Relaxed structures from a DFT study of CO adsorbed on Si-terminated tetragonal MoSi2(112) precovered with 12.1 O per nm²

They can include metastable forms and reference structures, such as a clean host or a free molecule. Learned potentials proposed many of the starting structures, and made any amorphous part.

A slab (CMo24O16Si60), relaxed in rev-vdW-DF2 with the first 48 atoms held:
101
Lattice="12.8556 0 0 -3.222 9.6417 0 0 0 25" pbc="T T F"
Si 3.178 3.18 6
Si 9.606 3.18 6
Si -0.039 6.394 6
Si 6.389 6.394 6
Si 3.172 9.608 6
Si 9.6 9.608 6
Si 5.609 2.397 6.673
Si 12.036 2.397 6.673
Si 2.392 5.611 6.673
Si 8.82 5.611 6.673
Si -0.825 8.825 6.673
Si 5.603 8.825 6.673
Mo 1.581 1.583 7.321
Mo 8.009 1.583 7.321
Mo 4.793 4.797 7.321
Mo 11.22 4.797 7.321
Mo 1.576 8.011 7.321
Mo 8.004 8.011 7.321
Si 3.982 0.769 7.968
Si 10.41 0.769 7.968
Si 0.765 3.983 7.968
Si 7.193 3.983 7.968
Si 3.977 7.197 7.968
Si 10.404 7.197 7.968
Si 3.196 3.199 8.641
Si 9.624 3.199 8.641
Si -0.02 6.413 8.641
Si 6.407 6.413 8.641
Si 3.191 9.627 8.641
Si 9.619 9.627 8.641
Mo 5.597 2.385 9.289
Mo 12.024 2.385 9.289
Mo 2.38 5.599 9.289
Mo 8.808 5.599 9.289
Mo -0.836 8.813 9.289
Mo 5.591 8.813 9.289
Si 1.57 1.571 9.937
Si 7.997 1.571 9.937
Si 4.781 4.785 9.937
Si 11.209 4.785 9.937
Si 1.564 7.999 9.937
Si 7.992 7.999 9.937
Si 4 0.787 10.609
Si 10.428 0.787 10.609
Si 0.784 4.001 10.609
Si 7.212 4.001 10.609
Si 3.995 7.215 10.609
Si 10.423 7.215 10.609
Mo 3.197 3.197 11.186
Mo 9.61 3.181 11.217
Mo -0.021 6.422 11.195
Mo 6.391 6.414 11.188
Mo 9.612 9.623 11.217
Mo 3.192 9.621 11.261
Si 5.588 8.801 11.939
Si 5.566 2.441 11.998
Si 12.017 2.379 12.022
Si 2.422 5.564 11.981
Si 8.778 5.613 11.993
Si -0.816 8.806 12.14
Si 1.692 1.677 12.524
Si -1.537 4.863 12.495
Si 4.869 4.91 12.528
Si 8.101 8.042 12.53
Si 8.095 1.624 12.581
Si 1.626 8.095 12.55
Mo 0.825 3.99 13.108
Mo 7.201 4.017 13.109
Mo 10.409 7.171 13.115
Mo 10.431 0.719 13.209
Mo 4.048 0.813 13.21
Mo 3.945 7.251 13.21
Si 6.266 0.618 14.274
Si 5.758 8.715 14.438
Si 2.213 5.83 14.546
Si -2.784 9.06 14.533
O 12.302 0.778 14.647
Si 10.102 2.701 14.606
O 9.11 4.029 14.734
O 0.51 5.544 14.684
O 4.056 8.975 14.767
Si -0.008 2.439 14.938
O 3.961 2.646 14.871
O 5.668 7.059 14.878
Si 5.622 3.205 14.961
Si 2.418 3.373 15.024
Si 6.614 5.62 15.015
Si 9.497 5.74 15.016
Si -0.857 6.539 14.99
Si -0.084 9.242 15.212
O 6.349 1.771 15.505
O 11.401 2.974 15.601
O 8.038 6.122 15.747
O -1.672 9.523 15.654
O 2.793 4.83 15.76
O 0.099 7.695 15.773
O 1.317 2.522 15.982
O 5.777 4.516 15.999
O 10.862 5.806 16.011
C 3.818 0.485 16.958
O 4.283 1.069 17.806

A slab (CMo24O16Si60), relaxed in rev-vdW-DF2 with the first 48 atoms held:
101
Lattice="12.8556 0 0 -3.222 9.6417 0 0 0 25" pbc="T T F"
Si 3.178 3.18 6
Si 9.606 3.18 6
Si -0.039 6.394 6
Si 6.389 6.394 6
Si 3.172 9.608 6
Si 9.6 9.608 6
Si 5.609 2.397 6.673
Si 12.036 2.397 6.673
Si 2.392 5.611 6.673
Si 8.82 5.611 6.673
Si -0.825 8.825 6.673
Si 5.603 8.825 6.673
Mo 1.581 1.583 7.321
Mo 8.009 1.583 7.321
Mo 4.793 4.797 7.321
Mo 11.22 4.797 7.321
Mo 1.576 8.011 7.321
Mo 8.004 8.011 7.321
Si 3.982 0.769 7.968
Si 10.41 0.769 7.968
Si 0.765 3.983 7.968
Si 7.193 3.983 7.968
Si 3.977 7.197 7.968
Si 10.404 7.197 7.968
Si 3.196 3.199 8.641
Si 9.624 3.199 8.641
Si -0.02 6.413 8.641
Si 6.407 6.413 8.641
Si 3.191 9.627 8.641
Si 9.619 9.627 8.641
Mo 5.597 2.385 9.289
Mo 12.024 2.385 9.289
Mo 2.38 5.599 9.289
Mo 8.808 5.599 9.289
Mo -0.836 8.813 9.289
Mo 5.591 8.813 9.289
Si 1.57 1.571 9.937
Si 7.997 1.571 9.937
Si 4.781 4.785 9.937
Si 11.209 4.785 9.937
Si 1.564 7.999 9.937
Si 7.992 7.999 9.937
Si 4 0.787 10.609
Si 10.428 0.787 10.609
Si 0.784 4.001 10.609
Si 7.212 4.001 10.609
Si 3.995 7.215 10.609
Si 10.423 7.215 10.609
Mo 3.199 3.19 11.177
Mo -0.03 6.417 11.196
Mo 6.386 6.428 11.195
Mo 3.186 9.615 11.249
Mo 9.6 9.62 11.227
Mo 9.637 3.16 11.33
Si 5.551 8.802 11.902
Si -0.753 2.317 11.955
Si 5.565 2.431 11.993
Si 2.419 5.54 11.966
Si 8.748 5.643 12.012
Si -0.826 8.812 12.12
Si 1.714 1.667 12.532
Si -1.542 4.911 12.521
Si 4.868 4.892 12.52
Si 8.09 8.04 12.542
Si 1.616 8.081 12.531
Si 8.016 1.617 12.597
Mo 0.833 3.975 13.088
Mo 7.199 4.008 13.126
Mo 10.401 7.212 13.137
Mo 4.056 0.802 13.2
Mo 3.905 7.221 13.206
Mo 10.357 0.709 13.365
Si 10.331 3.207 13.999
Si 5.704 8.565 14.305
Si 6.221 0.575 14.355
Si 2.179 5.805 14.53
Si -2.813 9.071 14.597
O 12.281 0.795 14.713
O 9.067 4.1 14.681
O 0.48 5.505 14.689
O 4.061 8.948 14.768
Si -0.001 2.447 14.898
O 3.945 2.639 14.851
O 5.627 6.999 14.919
Si 5.611 3.159 14.997
Si 2.415 3.362 15.04
Si 6.592 5.574 15.049
Si 9.444 5.782 15.034
Si -0.883 6.504 15.007
Si -0.175 9.112 14.98
C 9.521 1.168 15.148
O 11.406 3.139 15.311
O 6.292 1.722 15.568
O -1.637 9.557 15.649
O 2.79 4.831 15.747
O 0.096 7.678 15.743
O 7.992 6.14 15.773
O 1.27 2.561 15.985
O 5.765 4.472 16.027
O 10.814 5.826 16.028
O 9.144 1.36 16.229

A slab (CMo24O16Si60), relaxed in rev-vdW-DF2 with the first 48 atoms held:
101
Lattice="12.8556 0 0 -3.222 9.6417 0 0 0 25" pbc="T T F"
Si 3.178 3.18 6
Si 9.606 3.18 6
Si -0.039 6.394 6
Si 6.389 6.394 6
Si 3.172 9.608 6
Si 9.6 9.608 6
Si 5.609 2.397 6.673
Si 12.036 2.397 6.673
Si 2.392 5.611 6.673
Si 8.82 5.611 6.673
Si -0.825 8.825 6.673
Si 5.603 8.825 6.673
Mo 1.581 1.583 7.321
Mo 8.009 1.583 7.321
Mo 4.793 4.797 7.321
Mo 11.22 4.797 7.321
Mo 1.576 8.011 7.321
Mo 8.004 8.011 7.321
Si 3.982 0.769 7.968
Si 10.41 0.769 7.968
Si 0.765 3.983 7.968
Si 7.193 3.983 7.968
Si 3.977 7.197 7.968
Si 10.404 7.197 7.968
Si 3.196 3.199 8.641
Si 9.624 3.199 8.641
Si -0.02 6.413 8.641
Si 6.407 6.413 8.641
Si 3.191 9.627 8.641
Si 9.619 9.627 8.641
Mo 5.597 2.385 9.289
Mo 12.024 2.385 9.289
Mo 2.38 5.599 9.289
Mo 8.808 5.599 9.289
Mo -0.836 8.813 9.289
Mo 5.591 8.813 9.289
Si 1.57 1.571 9.937
Si 7.997 1.571 9.937
Si 4.781 4.785 9.937
Si 11.209 4.785 9.937
Si 1.564 7.999 9.937
Si 7.992 7.999 9.937
Si 4 0.787 10.609
Si 10.428 0.787 10.609
Si 0.784 4.001 10.609
Si 7.212 4.001 10.609
Si 3.995 7.215 10.609
Si 10.423 7.215 10.609
Mo 3.204 3.196 11.172
Mo -0.026 6.409 11.192
Mo 6.386 6.429 11.231
Mo 3.186 9.617 11.207
Mo 9.591 9.611 11.213
Mo 9.638 3.168 11.326
Si 2.391 5.555 11.949
Si 5.536 8.794 11.919
Si -0.744 2.301 11.957
Si 5.584 2.372 11.982
Si 8.773 5.632 12.009
Si -0.825 8.812 12.152
Si 1.761 1.628 12.504
Si -1.521 4.882 12.526
Si 4.82 4.886 12.491
Si 1.619 8.097 12.545
Si 8.027 1.642 12.559
Si 8.108 8.051 12.574
Mo 0.861 3.933 13.084
Mo 10.426 7.188 13.13
Mo 4.115 0.788 13.209
Mo 7.173 4.034 13.159
Mo 3.885 7.215 13.214
Mo 10.337 0.707 13.393
Si 10.336 3.171 14.026
Si 5.55 8.702 14.33
Si 5.613 2.654 14.514
Si 2.209 5.739 14.519
Si 6.781 5.916 14.63
Si -2.523 9.076 14.642
O 12.462 0.735 14.732
O 9.074 4.081 14.7
O 0.513 5.415 14.675
O 3.905 2.495 14.84
Si 0.036 2.404 14.905
O 5.621 7.088 14.906
O 3.959 8.923 14.891
Si 2.43 3.309 15.039
Si 9.507 5.754 14.996
Si -0.87 6.416 14.984
Si 5.824 0.28 15.129
C 9.582 1.119 15.221
O 11.431 3.073 15.316
Si 0.23 9.063 15.367
O 6.391 1.748 15.682
O 2.887 4.77 15.715
O 8.031 6.253 15.651
O -1.341 9.599 15.672
O 0.06 7.49 15.803
O 1.282 2.568 16.011
O 10.834 5.729 16.014
O 9.241 1.295 16.318
O 1.566 9.412 16.317
